Relaxed structures: P-3m1 SnS2(0001) on P-3m1 SrMg2N2(0001)

1 cell of SnS2(0001) on 1 of SrMg2N2(0001), with [2-1-10] along [11-20]; the film is strained by −1.7% and −1.7% in the plane and +1.4% along its normal. The learned potential PET-MAD placed the film on the substrate, for up to three pairs of terminations. DFT then relaxed up to 6 Å on each side of the interface, with the rest of the substrate held and the rest of the film rigid, and the same atoms of each slab alone.

The interface (6 Mg, 6 N, 8 S, 4 Sn and 3 Sr atoms), relaxed in r2SCAN+rVV10:
27
Lattice="3.6027 0 0 -1.8013 3.12 0 0 0 56" pbc="T T F"
Mg 1.801 1.041 7.522
N 0 2.079 8.106
Sr 0.009 0.006 9.876
N 1.803 1.04 11.667
Mg 0 2.08 12.216
Mg 1.801 1.04 13.87
N 0 2.08 14.432
Sr 0 0 16.21
N 1.801 1.04 17.989
Mg 0 2.08 18.55
Mg 1.801 1.04 20.219
N 0.002 2.079 20.753
Sr -1.799 3.117 22.58
N 1.803 1.037 24.254
Mg 0.004 2.075 24.947
S -0.002 2.069 27.564
Sn 1.795 3.111 29.086
S 1.791 1.033 30.558
S 0.007 2.059 33.61
Sn 1.809 3.099 35.096
S 1.809 1.018 36.581
S 0.007 2.059 39.618
Sn 1.809 3.099 41.104
S 1.809 1.018 42.589
S 0.011 2.061 45.617
Sn -1.788 3.101 47.102
S 1.814 1.02 48.588

The strained slab of P-3m1 SnS2(0001) alone (8 S and 4 Sn atoms), relaxed in r2SCAN+rVV10:
12
Lattice="3.6027 0 0 -1.8013 3.12 0 0 0 34.56" pbc="T T F"
S 0.005 2.059 6.787
Sn 1.807 3.101 8.272
S 1.805 1.019 9.758
S -0.001 2.062 12.795
Sn 1.801 3.102 14.281
S 1.801 1.021 15.766
S -0.001 2.062 18.803
Sn 1.801 3.102 20.289
S 1.801 1.021 21.774
S 0.003 2.064 24.802
Sn 1.806 3.104 26.287
S 1.806 1.023 27.773
